Relaxed surfaces of La2Co5Ga2 (R-3m)

Miller indices refer to the conventional cell with roughly a = 5.2 Å, c = 36.5 Å. A slab's termination, or an adsorbate's site, needn't be the most stable one. Unless it was free, the lattice is the bulk crystal's, which may come from another functional.

A (0001) slab (20 Co, 8 Ga and 8 La atoms, net moment 12.5 μB), relaxed in r2SCAN:
36
Lattice="5.3193 0 0 0 9.2133 0 0 0 27.4346" pbc="T T F"
La 2.66 1.734 8.225
Co 0 0.004 8.306
La 0 5.993 8.267
Co 0 1.733 9.747
Co 1.366 3.869 9.823
Co 3.954 3.869 9.823
Co 2.66 6.063 9.81
Co 1.455 8.36 9.755
Co 3.865 8.36 9.755
Ga 0 0.014 11.698
Ga 0 3.072 11.817
Ga 2.66 7.675 11.815
La 2.66 1.526 11.869
Ga 2.66 4.587 11.866
La 0 6.149 11.868
Co 0 1.536 13.717
Co 2.66 6.142 13.717
Co 1.303 8.468 13.683
Co 4.017 8.468 13.683
Co 1.303 3.816 13.751
Co 4.017 3.816 13.751
La 2.66 1.545 15.566
Ga 2.66 4.61 15.62
La 0 6.136 15.567
Ga 2.66 7.697 15.569
Ga 0 9.212 15.617
Ga 0 3.057 15.737
Co 2.66 6.221 17.624
Co 1.366 8.416 17.611
Co 3.954 8.416 17.611
Co 0 1.338 17.688
Co 1.455 3.925 17.68
Co 3.865 3.925 17.68
Co 0 3.067 19.129
La 2.66 1.337 19.21
La 0 6.291 19.167

A (0001) slab (10 Co, 4 Ga and 4 La atoms, net moment 6.6 μB), relaxed in r2SCAN with the first 8 atoms held:
18
Lattice="5.3193 0 0 -2.6596 4.6066 0 0 0 26.7284" pbc="T T F"
Ga 0 3.071 11.712
Ga 0 0 11.805
La 2.66 1.536 11.944
Co 0 1.536 13.717
Co -1.33 3.839 13.717
Co 1.33 3.839 13.717
La 2.66 1.536 15.49
Ga 0 3.071 15.629
Co 0 0 8.188
La 2.66 1.536 8.199
Co 0 1.57 9.778
Co -1.3 3.822 9.778
Co 1.3 3.822 9.778
Ga 0 0 15.622
Co 0 1.54 17.627
Co -1.326 3.836 17.627
Co 1.326 3.836 17.627
La 2.66 1.536 19.125

A (11-29) slab (50 Co, 20 Ga and 20 La atoms, net moment 26.7 μB), relaxed in r2SCAN with the first 23 atoms held:
90
Lattice="9.2133 0 0 -1.5355 14.2399 0 0 0 26.6363" pbc="T T F"
La 6.142 9.278 11.502
Co 7.678 0.828 12.208
Co 3.114 5.547 12.189
Co 1.493 10.348 12.226
La 7.678 6.617 12.913
La 3.071 2.296 13.201
Co 0.768 0.082 13.309
Co 5.374 0.082 13.309
Ga 0 2.411 13.279
Ga 6.142 2.489 13.331
Co 0.746 4.781 13.321
Co 5.353 4.823 13.26
Co 4.607 7.202 13.309
Co -0.746 9.623 13.297
Ga 3.071 11.916 13.287
Ga 0 11.994 13.339
Co 3.86 9.582 13.358
La 6.142 12.109 13.417
La 1.536 7.787 13.705
Co 7.72 4.057 14.392
Co 6.1 8.858 14.429
Co 1.536 13.577 14.41
La 3.071 5.127 15.116
La 2.837 3.462 7.983
La 7.153 9.13 8.082
Co 1.415 12.927 8.378
La 7.575 0.169 8.517
Ga 4.51 0.56 8.696
Ga 1.461 0.584 8.783
Ga 0.171 5.247 8.782
La 1.415 10.493 8.816
Ga 5.666 5.297 8.864
Co 0.886 2.949 9.012
Co 5.301 2.824 9.059
Co -0.844 12.366 9.066
Co 3.745 12.409 9.086
Co 5.477 7.869 9.173
Co 4.559 10.211 9.233
Co 0.2 7.568 9.354
Co 7.426 6.671 9.897
Co 6.169 11.815 9.86
La 2.988 7.502 10.214
Co 3.024 1.981 10.3
La 7.642 3.572 10.732
Ga 4.443 3.973 10.962
Co 0.797 1.501 11.099
Co 5.335 1.494 11.076
Ga 1.589 3.985 11.067
Co -0.81 11.089 11.073
La 1.519 13.43 11.127
Ga 4.651 13.409 11.109
Ga 7.58 13.483 11.097
Co 0.629 6.215 11.205
Co 5.377 6.231 11.23
Co 0.01 8.914 11.186
Co 3.595 10.857 11.191
Co -0.696 8.22 15.446
Co 3.843 8.188 15.418
Ga 1.622 0.925 15.513
La 7.708 0.887 15.476
Ga 4.539 0.976 15.519
Co 5.66 3.502 15.491
Co -0.009 5.54 15.457
Co 3.779 12.883 15.506
Co 0.769 3.318 15.555
Ga 7.57 10.451 15.641
La 1.557 10.598 15.601
Co -0.711 12.862 15.554
Ga 4.75 10.461 15.703
La 6.187 6.93 16.432
Co 6.154 12.259 16.614
Co 1.693 7.628 16.684
Co 2.992 2.571 16.773
Co -0.299 6.832 17.319
Co 4.567 4.231 17.389
Co 0.765 2.017 17.54
Co 5.439 2.028 17.478
Co 3.701 6.585 17.456
Co -0.485 11.657 17.526
Co 3.582 11.656 17.495
La 7.754 3.925 17.806
Ga 3.375 9.078 17.79
Ga -0.258 9.183 17.823
Ga 4.632 13.817 17.855
Ga 7.634 13.796 17.9
La 1.544 14.032 18.08
Co 7.705 1.473 18.216
Co 1.559 10.907 18.397
La 1.988 5.211 18.518
La 6.119 10.896 18.65

A (01-15) slab (30 Co, 12 Ga and 12 La atoms, net moment 16.9 μB), relaxed in r2SCAN with the first 20 atoms held:
54
Lattice="5.3193 0 0 2.6596 14.0734 0 0 0 27.2836" pbc="T T F"
La 2.66 4.697 11.742
La 5.319 13.046 11.681
Ga 5.319 8.204 12.193
Co 5.319 5.756 12.483
Co 5.319 3.267 12.644
Co 3.989 10.304 12.644
Co 6.649 10.304 12.644
Co 5.319 0.778 12.805
Ga 2.66 12.403 13.094
La 2.66 1.837 13.545
La 2.66 7.561 13.607
Ga 5.319 11.487 14.33
Co 1.293 4.535 14.36
Co 4.026 4.535 14.36
Co 5.319 9.047 14.574
Ga 5.319 6.607 14.818
Co 4.026 13.56 14.789
Co 6.612 13.56 14.789
La 2.66 10.533 15.541
La 5.319 2.183 15.603
La 2.66 13.739 7.406
Ga 2.66 10.594 8.373
Co 2.66 7.927 8.91
La 5.319 4.459 9.01
Ga 2.66 0.726 9.051
Co 2.66 5.516 9.107
Co 4.118 12.533 9.058
Co 6.521 12.533 9.058
La 5.319 9.446 9.227
Co 2.66 3.13 9.307
Ga 2.66 14.04 10.449
Co 4.084 6.959 10.488
Co 6.554 6.959 10.488
Co 2.66 11.534 10.724
Co 1.209 2.068 10.811
Co 4.11 2.068 10.811
Ga 2.66 9.115 10.974
Ga 2.66 5.635 16.026
Co 2.66 3.215 16.278
Co 2.66 0.683 16.449
Co 3.942 7.88 16.396
Co 6.696 7.88 16.396
Co 5.319 12.352 16.704
Ga 5.319 9.709 17.091
La 2.66 13.561 17.659
Co 1.236 2.311 18.064
Co 4.083 2.311 18.064
La 5.319 5.996 18.116
Co 2.66 6.653 18.125
Ga 2.66 9.045 18.312
Co 3.943 11.245 18.315
Co 6.696 11.245 18.315
Ga 2.66 4.286 18.531
La 2.66 1.304 19.689

A (01-18) slab (40 Co, 16 Ga and 16 La atoms, net moment 19.9 μB), relaxed in r2SCAN with the first 27 atoms held:
72
Lattice="5.3193 0 0 0 17.0299 0 0 0 28.0856" pbc="T T F"
Ga 2.66 0.281 11.925
La 0 6.789 12.052
Co 2.66 2.731 12.198
Ga 0 11.275 12.29
Co 2.66 5.192 12.606
Co 0 13.707 12.606
Ga 0 16.139 12.921
Co 2.66 7.653 13.013
La 0 3.595 13.16
Ga 2.66 10.103 13.286
Co 1.293 1.023 13.838
Co 4.026 1.023 13.838
La 2.66 14.935 13.885
Co 1.33 12.045 14.201
Co 3.989 12.045 14.201
La 0 9.156 14.517
Co 1.367 6.038 14.564
Co 3.953 6.038 14.564
Ga 0 13.988 15.116
La 2.66 3.466 15.242
Co 0 16.438 15.389
Ga 2.66 7.952 15.481
Co 0 1.869 15.796
Co 2.66 10.384 15.796
Ga 2.66 12.816 16.112
Co 0 4.33 16.204
La 2.66 0.272 16.35
La 0 15.854 7.919
Co 1.204 1.46 8.1
Co 4.115 1.46 8.1
La 2.66 10.039 8.405
Co 1.401 12.467 8.531
Co 3.918 12.467 8.531
Ga 0 3.701 8.691
Ga 2.66 14.589 9.009
Co 2.66 0.02 9.341
La 2.66 6.448 9.349
Co 0 6.078 9.403
Ga 2.66 2.67 9.618
Co 0 8.577 9.666
Co 0 11.003 9.781
Ga 0 13.605 10.165
La 0 1.268 10.696
Co 1.344 4.364 10.719
Co 3.976 4.364 10.719
Co 1.349 15.439 10.959
Co 3.97 15.439 10.959
La 2.66 12.413 11.231
Co 1.458 9.352 11.256
Co 3.862 9.352 11.256
Ga 0 6.758 16.43
Co 1.194 14.725 17.134
Co 4.126 14.725 17.134
La 0 11.677 17.159
Co 1.324 8.618 17.488
Co 3.995 8.618 17.488
Co 1.233 2.781 17.698
Co 4.086 2.781 17.698
La 2.66 5.738 17.75
Ga 2.66 10.538 18.177
Co 2.66 13.072 18.628
Co 2.66 15.44 18.741
Ga 0 4.588 18.945
Co 0 7.132 18.887
La 0 0.553 18.962
Co 2.66 0.801 18.951
Ga 0 9.548 19.459
Ga 2.66 3.103 19.602
Co 1.278 11.609 19.876
Co 4.041 11.609 19.876
La 0 14.043 19.997
La 2.66 8.358 20.268

A (10-17) slab (40 Co, 16 Ga and 16 La atoms, net moment 20.4 μB), relaxed in r2SCAN with the first 27 atoms held:
72
Lattice="5.3193 0 0 -2.6596 15.9577 0 0 0 29.1675" pbc="T T F"
Co -1.293 14.613 12.133
Co 1.293 14.613 12.133
Ga 2.66 6.585 12.207
La 2.66 1.792 12.419
Co 1.33 4.654 12.927
Co 3.989 4.654 12.927
Co 0 12.633 12.927
La 0 7.516 13.435
Ga 0 2.724 13.648
Co -1.293 10.653 13.722
Co 1.293 10.653 13.722
Co 0 0.25 13.883
Ga 2.66 8.722 14.414
La 2.66 13.146 14.538
Co 2.66 6.206 14.63
La 0 15.224 14.721
Ga 2.66 3.689 14.846
Co 0 12.162 15.377
Co 1.293 1.758 15.538
Co 4.026 1.758 15.538
Ga 0 9.688 15.612
La 0 4.895 15.824
Co 1.33 7.757 16.332
Co 3.989 7.757 16.332
Co 2.66 15.736 16.332
La 2.66 10.619 16.84
Ga 2.66 5.827 17.052
La 0 9.138 7.76
Ga 0 13.386 8.124
Co 0 15.934 8.061
La 2.66 15.356 8.305
Ga 0 3.43 8.596
Co 0 6.162 8.798
Co -1.386 11.405 8.789
Co 1.386 11.405 8.789
Co 1.464 1.735 9.587
Co 3.855 1.735 9.587
La 2.66 4.674 9.613
Co 2.66 9.462 9.556
Co 1.349 7.522 10.209
Co 3.97 7.522 10.209
Ga 0 15.533 10.309
Co 0 13.141 10.587
Co 0 3.051 11.126
Ga 0 5.531 11.116
La 0 10.057 11.114
La 2.66 12.306 11.183
Ga 0 0.501 11.356
Co 2.66 9.07 11.991
Co -1.384 13.719 17.147
Co 1.384 13.719 17.147
Co 2.66 3.346 17.255
Ga 0 11.88 17.863
La 2.66 0.164 18.037
La 0 2.342 18.137
Ga 0 6.905 18.14
Co 0 9.363 18.114
Co 2.66 15.131 18.644
Co 1.332 4.898 19.021
Co 3.987 4.898 19.021
Ga 2.66 12.774 19.142
Co -1.417 10.655 19.514
Co 1.417 10.655 19.514
Co 2.66 3.025 19.669
La 2.66 7.566 19.731
Co 1.439 1.124 20.478
Co 3.881 1.124 20.478
Co 0 6.216 20.455
Ga 0 8.91 20.561
La 0 13.254 20.694
Ga 2.66 15.204 21.052
La 0 3.314 21.502

A (0 1 -1 11) slab (40 Co, 16 Ga and 16 La atoms, net moment 21.8 μB), relaxed in r2SCAN with the first 29 atoms held:
72
Lattice="5.3193 0 0 2.6596 20.6014 0 0 0 25.7685" pbc="T T F"
Co 2.66 13.254 11.106
Ga 5.319 9.564 11.26
Co 4.026 19.931 11.319
Co 6.612 19.931 11.319
La 5.319 17.286 11.59
La 5.319 2.418 11.755
Co 1.33 5.322 11.89
Co 3.989 5.322 11.89
Co 2.66 15.622 11.89
La 2.66 8.225 12.025
La 5.319 13.959 12.19
Ga 2.66 1.08 12.52
Co 4.026 11.313 12.462
Co 6.612 11.313 12.462
Co 2.66 17.991 12.674
Ga 5.319 7.099 13.095
Co 2.66 3.433 13.209
Ga 2.66 20.368 13.323
Co 5.319 9.477 13.744
Ga 2.66 5.787 13.897
Co 3.953 16.154 13.956
Co 6.686 16.154 13.956
La 2.66 13.509 14.227
La 5.319 19.243 14.392
Co 1.33 1.545 14.527
Co 3.989 1.545 14.527
Co 5.319 11.845 14.527
La 5.319 4.448 14.662
La 2.66 10.182 14.827
Ga 5.319 7.898 8.036
Ga 5.319 14.807 8.012
Co 2.66 10.776 8.184
Ga 2.66 13.346 8.54
La 5.319 0.344 8.649
La 2.66 6.278 8.832
La 5.319 11.598 8.792
Co 5.319 17.088 8.933
La 2.66 17.294 8.87
Co 1.242 2.797 8.995
Co 4.077 2.797 8.995
Co 1.5 9.005 9.419
Co 3.82 9.005 9.419
Co 5.319 19.422 9.497
Ga 5.319 4.83 9.801
Co 3.923 14.99 9.926
Co 6.716 14.99 9.926
Co 2.66 1.195 10.012
Co 5.319 7.159 10.525
Ga 2.66 10.932 10.528
Ga 2.66 3.666 10.766
Ga 2.66 17.806 15.147
Co 1.214 7.534 15.197
Co 4.105 7.534 15.197
Co 5.319 14.121 15.396
Ga 2.66 3.22 15.627
Co 2.66 20.263 15.91
Ga 5.319 16.511 15.999
Co 2.66 5.688 16.407
Co 3.852 12.472 16.532
Co 6.787 12.472 16.532
Ga 5.319 2.031 16.597
Co 2.66 8.051 16.908
Co 4.064 18.576 16.929
Co 6.574 18.576 16.929
Co 1.252 4.044 17.415
Co 4.067 4.044 17.415
Co 2.66 10.447 17.444
La 2.66 15.556 17.438
La 2.66 0.622 17.457
La 5.319 10.21 17.508
Ga 5.319 13.881 17.847
La 5.319 6.449 17.859
